Relaxed structures from a DFT study of an SnS-type monolayer of SnS; at +1% biaxial strain

They can include metastable forms, forms that only their symmetry keeps from distorting, and reference structures, such as a clean host or a free molecule. Many lattices were held, and may come from another functional.

A free-standing sheet (2 S and 2 Sn atoms), relaxed in r2SCAN+rVV10:
4
Lattice="4.3792 0 0 0 4.0044 0 0 0 17" pbc="T T F"
Sn 2.389 2.002 7.104
S 0.199 0 7.369
S 2.389 2.002 9.631
Sn 0.199 0 9.896

A free-standing sheet (2 S and 2 Sn atoms), relaxed in r2SCAN+rVV10:
4
Lattice="4.3792 0 0 0 4.0044 0 0 0 17" pbc="T T F"
Sn 2.616 2.002 7.011
S 4.349 0 7.421
S 2.16 2.002 9.537
Sn 0.429 4.004 9.948

A free-standing sheet (2 S and 2 Sn atoms), relaxed in r2SCAN+rVV10:
4
Lattice="4.3792 0 0 0 4.0044 0 0 0 17" pbc="T T F"
Sn 2.019 2.002 7.021
S 0.23 0 7.436
S 2.358 2.002 9.564
Sn 0.568 0 9.979

A free-standing sheet (2 S and 2 Sn atoms), relaxed in r2SCAN+rVV10:
4
Lattice="4.3792 0 0 0 4.0044 0 0 0 17" pbc="T T F"
Sn 2.389 2.146 7.082
S 0.199 3.861 7.396
S 2.389 1.859 9.604
Sn 0.199 0.144 9.918

A free-standing sheet (2 S and 2 Sn atoms), relaxed in r2SCAN+rVV10 while held at one point of the path of reversal:
4
Lattice="4.3792 0 0 0 4.0044 0 0 0 17" pbc="T T F"
Sn 2.018 2.001 6.999
S 0.23 0.001 7.416
S 2.358 2.003 9.543
Sn 0.57 0.001 9.959

A free-standing sheet (2 S and 2 Sn atoms), relaxed in r2SCAN:
4
Lattice="4.5297 0 0 0 3.9859 0 0 0 17" pbc="T T F"
Sn 2.471 1.993 7.135
S 0.206 0 7.35
S 2.471 1.993 9.65
Sn 0.206 0 9.865

A free-standing sheet (2 S and 2 Sn atoms), relaxed in r2SCAN:
4
Lattice="4.5297 0 0 0 3.9859 0 0 0 17" pbc="T T F"
Sn 2.742 1.993 7.021
S 4.464 0 7.421
S 2.199 1.993 9.537
Sn 0.478 0 9.938

A free-standing sheet (2 S and 2 Sn atoms), relaxed in r2SCAN:
4
Lattice="4.5297 0 0 0 3.9859 0 0 0 17" pbc="T T F"
Sn 2.021 1.993 7.018
S 0.261 0 7.437
S 2.416 1.993 9.563
Sn 0.656 0 9.982

A free-standing sheet (2 S and 2 Sn atoms), relaxed in r2SCAN:
4
Lattice="4.5297 0 0 0 3.9859 0 0 0 17" pbc="T T F"
Sn 2.471 2.159 7.11
S 0.206 3.82 7.383
S 2.471 1.827 9.617
Sn 0.206 0.166 9.89

A free-standing sheet (2 S and 2 Sn atoms), relaxed in r2SCAN while held at one point of the path of reversal:
4
Lattice="4.5297 0 0 0 3.9859 0 0 0 17" pbc="T T F"
Sn 2.02 1.992 6.996
S 0.261 0 7.417
S 2.416 1.993 9.542
Sn 0.657 0 9.962

A free-standing sheet (2 S and 2 Sn atoms), relaxed in PBEsol:
4
Lattice="4.1288 0 0 0 4.0852 0 0 0 17" pbc="T T F"
Sn 2.352 2.038 7.081
S 0.088 0.003 7.329
S 2.152 2.045 9.63
Sn 0.287 0 9.877

A free-standing sheet (2 S and 2 Sn atoms), relaxed in PBEsol:
4
Lattice="4.1288 0 0 0 4.0852 0 0 0 17" pbc="T T F"
Sn 2.25 2.043 7.121
S 0.188 0 7.33
S 2.252 2.043 9.67
Sn 0.19 0 9.879

A free-standing sheet (2 S and 2 Sn atoms), relaxed in PBEsol:
4
Lattice="4.1288 0 0 0 4.0852 0 0 0 17" pbc="T T F"
Sn 2.252 2.125 7.109
S 0.188 4.003 7.343
S 2.252 1.96 9.657
Sn 0.188 0.082 9.891

A free-standing sheet (2 S and 2 Sn atoms), relaxed in PBEsol while held at one point of the path of reversal:
4
Lattice="4.1288 0 0 0 4.0852 0 0 0 17" pbc="T T F"
Sn 2.251 2.123 7.087
S 0.188 4.005 7.323
S 2.252 1.962 9.636
Sn 0.189 0.08 9.871

A free-standing sheet (2 S and 2 Sn atoms), relaxed in LDA:
4
Lattice="4.0682 0 0 0 4.0412 0 0 0 17" pbc="T T F"
Sn 2.303 2.016 7.069
S 0.102 0.002 7.352
S 2.136 2.023 9.607
Sn 0.267 0 9.889

A free-standing sheet (2 S and 2 Sn atoms), relaxed in LDA:
4
Lattice="4.0682 0 0 0 4.0412 0 0 0 17" pbc="T T F"
Sn 2.219 2.021 7.104
S 0.185 0 7.358
S 2.219 2.021 9.642
Sn 0.185 0 9.896

A free-standing sheet (2 S and 2 Sn atoms), relaxed in LDA:
4
Lattice="4.0682 0 0 0 4.0412 0 0 0 17" pbc="T T F"
Sn 2.219 2.091 7.094
S 0.185 3.971 7.369
S 2.219 1.951 9.631
Sn 0.185 0.07 9.906

A free-standing sheet (2 S and 2 Sn atoms), relaxed in LDA while held at one point of the path of reversal:
4
Lattice="4.0682 0 0 0 4.0412 0 0 0 17" pbc="T T F"
Sn 2.218 2.09 7.073
S 0.185 3.974 7.348
S 2.219 1.952 9.61
Sn 0.186 0.066 9.885
